Relaxed surfaces of Pt3Te2 (R32)

Miller indices refer to the conventional cell with roughly a = 6.8 Å, c = 8.1 Å. A slab's termination, or an adsorbate's site, needn't be the most stable one. Unless it was free, the lattice is the bulk crystal's, which may come from another functional.

A (10-11) slab (6 Pt and 4 Te atoms), relaxed in r2SCAN:
10
Lattice="4.7389 0 0 -0.0775 4.7383 0 0 0 21.5342" pbc="T T F"
Te 3.441 3.575 7.042
Pt 4.574 1.248 7.476
Pt 1.109 3.555 8.394
Pt 3.47 4.537 9.631
Te 1.273 1.183 9.666
Pt 4.688 0.958 11.903
Te 3.267 3.21 11.868
Pt 0.893 3.335 13.14
Pt 3.179 4.647 14.059
Te 0.911 1.003 14.492

A (10-11) slab with H added as an adsorbate (1 H, 12 Pt and 8 Te atoms), relaxed in r2SCAN with the first 10 atoms held:
21
Lattice="4.6614 4.7383 0 -4.8164 4.7383 0 0 0 21.5342" pbc="T T F"
Te -1.298 3.575 5.792
Te 3.441 3.575 5.792
Pt -0.165 1.248 6.226
Pt -0.243 5.986 6.226
Pt 1.109 3.555 7.144
Pt 1.031 8.293 7.144
Pt -1.269 4.537 8.381
Pt 3.47 4.537 8.381
Te -3.544 5.922 8.416
Te 1.195 5.922 8.416
Te -1.446 3.19 10.614
Pt -0.15 5.72 10.64
Te -1.542 8.003 10.637
Pt -0.065 0.916 10.715
Pt 0.927 3.376 11.878
Pt 0.855 8.026 11.913
Pt -1.516 4.595 12.826
Pt 3.286 4.573 13.016
Te 0.985 1.012 13.22
Te 0.854 5.72 13.246
H 3.062 4.097 14.496

A (10-11) slab with H added as an adsorbate (1 H, 12 Pt and 8 Te atoms), relaxed in r2SCAN with the first 10 atoms held:
21
Lattice="4.6614 4.7383 0 -4.8164 4.7383 0 0 0 21.5342" pbc="T T F"
Te -1.298 3.575 5.792
Te 3.441 3.575 5.792
Pt -0.165 1.248 6.226
Pt -0.243 5.986 6.226
Pt 1.109 3.555 7.144
Pt 1.031 8.293 7.144
Pt -1.269 4.537 8.381
Pt 3.47 4.537 8.381
Te -3.544 5.922 8.416
Te 1.195 5.922 8.416
Te -1.469 3.178 10.619
Te -1.525 7.943 10.574
Pt -0.029 0.907 10.681
Pt -0.135 5.696 10.656
Pt 0.923 3.334 11.832
Pt 0.862 7.96 12.052
Pt -1.516 4.606 12.825
Pt 3.25 4.527 12.903
Te 0.994 1.052 13.223
Te 0.899 5.615 13.314
H -0.424 8.033 13.256

A (10-11) slab with CO added as an adsorbate (1 C, 1 O, 12 Pt and 8 Te atoms), relaxed in r2SCAN with the first 10 atoms held:
22
Lattice="4.6614 4.7383 0 -4.8164 4.7383 0 0 0 21.5342" pbc="T T F"
Te -1.298 3.575 5.792
Te 3.441 3.575 5.792
Pt -0.165 1.248 6.226
Pt -0.243 5.986 6.226
Pt 1.109 3.555 7.144
Pt 1.031 8.293 7.144
Pt -1.269 4.537 8.381
Pt 3.47 4.537 8.381
Te -3.544 5.922 8.416
Te 1.195 5.922 8.416
Te -1.438 3.152 10.594
Pt -0.131 5.723 10.622
Te -1.522 7.995 10.617
Pt -0.072 0.875 10.768
Pt 0.94 3.384 11.827
Pt 0.908 8.016 11.909
Pt -1.483 4.611 12.779
Pt 3.368 4.389 13.116
Te 0.857 5.707 13.216
Te -3.74 5.793 13.191
C 3.275 3.779 14.88
O 3.222 3.349 15.939

A (10-11) slab (12 Pt and 8 Te atoms), relaxed in r2SCAN with the first 10 atoms held:
20
Lattice="4.6614 4.7383 0 -4.8164 4.7383 0 0 0 21.5342" pbc="T T F"
Te -1.298 3.575 5.792
Te 3.441 3.575 5.792
Pt -0.165 1.248 6.226
Pt -0.243 5.986 6.226
Pt 1.109 3.555 7.144
Pt 1.031 8.293 7.144
Pt -1.269 4.537 8.381
Pt 3.47 4.537 8.381
Te -3.544 5.922 8.416
Te 1.195 5.922 8.416
Pt -0.054 0.963 10.65
Te -1.47 3.214 10.616
Te -1.549 7.947 10.614
Pt -0.132 5.699 10.652
Pt 0.891 3.334 11.892
Pt 0.816 8.076 11.888
Pt -1.561 4.643 12.811
Pt 3.178 4.638 12.803
Te 0.907 1.001 13.241
Te 0.834 5.74 13.238

A (10-11) slab (12 Pt and 8 Te atoms), relaxed in HSE06+D4 with the first 10 atoms held:
20
Lattice="4.6614 4.7383 0 -4.8164 4.7383 0 0 0 21.5342" pbc="T T F"
Te -1.298 3.575 5.792
Te 3.441 3.575 5.792
Pt -0.165 1.248 6.226
Pt -0.243 5.986 6.226
Pt 1.109 3.555 7.144
Pt 1.031 8.293 7.144
Pt -1.269 4.537 8.381
Pt 3.47 4.537 8.381
Te -3.544 5.922 8.416
Te 1.195 5.922 8.416
Pt -0.056 0.942 10.601
Te -1.471 3.178 10.553
Pt -0.133 5.68 10.601
Te -1.548 7.917 10.553
Pt 0.9 3.305 11.782
Pt 0.823 8.043 11.782
Pt -1.551 4.598 12.724
Pt 3.188 4.598 12.724
Te 0.927 0.964 13.094
Te 0.849 5.702 13.094

A (10-11) slab with H added as an adsorbate (1 H, 12 Pt and 8 Te atoms), relaxed in HSE06+D4 with the first 10 atoms held:
21
Lattice="4.6614 4.7383 0 -4.8164 4.7383 0 0 0 21.5342" pbc="T T F"
Te -1.298 3.575 5.792
Te 3.441 3.575 5.792
Pt -0.165 1.248 6.226
Pt -0.243 5.986 6.226
Pt 1.109 3.555 7.144
Pt 1.031 8.293 7.144
Pt -1.269 4.537 8.381
Pt 3.47 4.537 8.381
Te -3.544 5.922 8.416
Te 1.195 5.922 8.416
Te -1.458 3.176 10.55
Pt -0.077 0.922 10.642
Pt -0.163 5.729 10.589
Te -1.558 7.984 10.575
Pt 0.911 3.354 11.786
Pt 0.851 8.031 11.801
Pt -1.528 4.576 12.735
Pt 3.266 4.565 12.89
Te 0.963 0.98 13.088
Te 0.856 5.711 13.094
H 3.016 4.064 14.354

A (10-11) slab with CO added as an adsorbate (1 C, 1 O, 12 Pt and 8 Te atoms), relaxed in HSE06+D4 with the first 10 atoms held:
22
Lattice="4.6614 4.7383 0 -4.8164 4.7383 0 0 0 21.5342" pbc="T T F"
Te -1.298 3.575 5.792
Te 3.441 3.575 5.792
Pt -0.165 1.248 6.226
Pt -0.243 5.986 6.226
Pt 1.109 3.555 7.144
Pt 1.031 8.293 7.144
Pt -1.269 4.537 8.381
Pt 3.47 4.537 8.381
Te -3.544 5.922 8.416
Te 1.195 5.922 8.416
Te -1.447 3.144 10.538
Pt -0.135 5.718 10.569
Te -1.525 7.968 10.551
Pt -0.078 0.875 10.683
Pt 0.945 3.352 11.729
Pt 0.898 8.004 11.808
Pt -1.484 4.581 12.696
Pt 3.345 4.399 12.987
Te -3.75 5.751 13.045
Te 0.858 5.69 13.078
C 3.25 3.774 14.752
O 3.196 3.334 15.798

A (10-11) slab (9 Pt and 6 Te atoms), relaxed in r2SCAN:
15
Lattice="4.7389 0 0 -0.0775 4.7383 0 0 0 26.2718" pbc="T T F"
Te 3.423 3.601 7.042
Pt 4.559 1.275 7.45
Pt 1.091 3.577 8.39
Pt 3.448 4.587 9.611
Te 1.234 1.203 9.673
Te 3.33 3.282 11.877
Pt 4.649 0.974 11.967
Pt 0.992 3.376 13.136
Pt 3.376 4.497 14.305
Te 1.124 1.04 14.395
Te 3.168 3.17 16.599
Pt 4.56 0.901 16.66
Pt 0.792 3.274 17.881
Pt 3.074 4.583 18.822
Te 0.807 0.942 19.229

A (11-23) slab (18 Pt and 12 Te atoms), relaxed in r2SCAN with the first 10 atoms held:
30
Lattice="4.7389 0 0 0.0775 10.6653 0 0 0 26.0598" pbc="T T F"
Te 3.279 0.659 11.34
Pt 3.407 3.313 11.44
Pt 4.584 5.919 11.44
Pt 1.022 10.239 12.001
Te 1.072 3.796 12.615
Te 3.279 7.079 13.444
Pt 4.506 1.674 13.544
Pt 3.407 9.733 13.544
Pt 0.945 5.994 14.106
Te 1.072 10.216 14.72
Te 3.518 8.594 6.792
Te 1.246 2.267 7.601
Pt 1.113 8.262 7.849
Pt 2.416 10.655 7.93
Pt 3.684 2.15 8.757
Te 3.396 4.951 9.196
Pt 3.49 7.634 9.355
Pt 4.712 10.28 9.4
Pt 1.048 3.792 9.786
Te 1.159 8.052 10.53
Te 3.258 2.846 15.537
Pt 3.336 5.458 15.593
Pt 4.379 8.115 15.702
Pt 0.996 1.695 16.181
Te 1.145 6.16 16.821
Pt 1.913 8.73 17.15
Pt 4.696 3.987 17.466
Pt 3.505 1.351 17.791
Te 4.138 9.458 18.177
Te 1.114 2.14 18.854

A (11-20) slab (30 Pt and 20 Te atoms), relaxed in r2SCAN with the first 28 atoms held:
50
Lattice="8.0727 0 0 2.6909 7.8016 0 0 0 31.151" pbc="T T F"
Te 4.852 1.95 12.159
Te 8.603 1.95 12.159
Te 2.161 5.851 12.159
Te 5.912 5.851 12.159
Pt 2.691 0.52 12.985
Pt 2.691 3.38 12.985
Pt 8.073 4.421 12.985
Pt 8.073 7.281 12.985
Pt 0 0 13.886
Pt 5.382 3.901 13.886
Te 2.161 0 15.538
Te 5.912 0 15.538
Te 3.221 3.901 15.538
Te 7.543 3.901 15.538
Pt 8.073 1.43 16.363
Pt 5.382 2.471 16.363
Pt 5.382 5.331 16.363
Pt 2.691 6.372 16.363
Pt 2.691 1.95 17.265
Pt 8.073 5.851 17.265
Te 4.852 1.95 18.916
Te 8.603 1.95 18.916
Te 2.161 5.851 18.916
Te 5.912 5.851 18.916
Pt 2.691 0.52 19.741
Pt 2.691 3.38 19.741
Pt 8.073 4.421 19.741
Pt 8.073 7.281 19.741
Te 7.142 3.784 8.276
Te 3.619 4.015 8.281
Te 2.095 0.038 8.736
Te 8.671 7.761 8.735
Pt 9.416 3.901 9.357
Pt 8.025 1.427 9.519
Pt 5.298 2.418 9.533
Pt 5.467 5.381 9.534
Pt 2.74 6.373 9.522
Pt 2.693 1.874 10.527
Pt 8.071 5.928 10.528
Pt 5.353 3.92 20.542
Pt 2.719 7.784 20.545
Te 5.906 0.083 22.3
Te 7.557 3.824 22.305
Te 2.179 0.068 22.409
Te 3.214 3.84 22.411
Pt 5.394 5.379 22.932
Pt 2.696 6.329 22.935
Pt 8.051 1.388 22.96
Pt 5.413 2.518 22.959
Pt 8.085 5.854 23.621

A (10-10) slab (18 Pt and 12 Te atoms), relaxed in r2SCAN:
30
Lattice="6.7564 0 0 0 8.0727 0 0 0 25.0529" pbc="T T F"
Te 3.692 1.398 6.85
Te 3.253 5.586 7.462
Pt 1.763 2.679 7.953
Pt 2.06 7.906 8.021
Pt 0.932 5.314 8.398
Pt 4.207 2.669 9.097
Pt 4.944 5.393 9.481
Te 6.627 7.527 9.524
Te 6.641 3.222 9.616
Pt 4.042 0.006 10.098
Pt 0.567 5.411 11.142
Te 3.263 2.138 11.524
Te 3.203 5.925 11.477
Pt 1.534 0.028 11.553
Pt 0.672 2.714 12.076
Pt 4.05 8.049 12.977
Te 6.642 0.553 13.529
Pt 4.912 2.663 13.5
Te 6.582 4.839 13.576
Pt 3.945 5.352 13.911
Pt 0.663 2.685 14.955
Te 3.263 7.542 15.437
Te 3.249 3.236 15.529
Pt 1.566 5.371 15.572
Pt 0.828 0.022 15.956
Pt 4.311 5.45 16.655
Pt 5.438 2.858 17.032
Pt 5.141 0.012 17.1
Te 6.631 5.177 17.591
Te 0.314 1.293 18.203
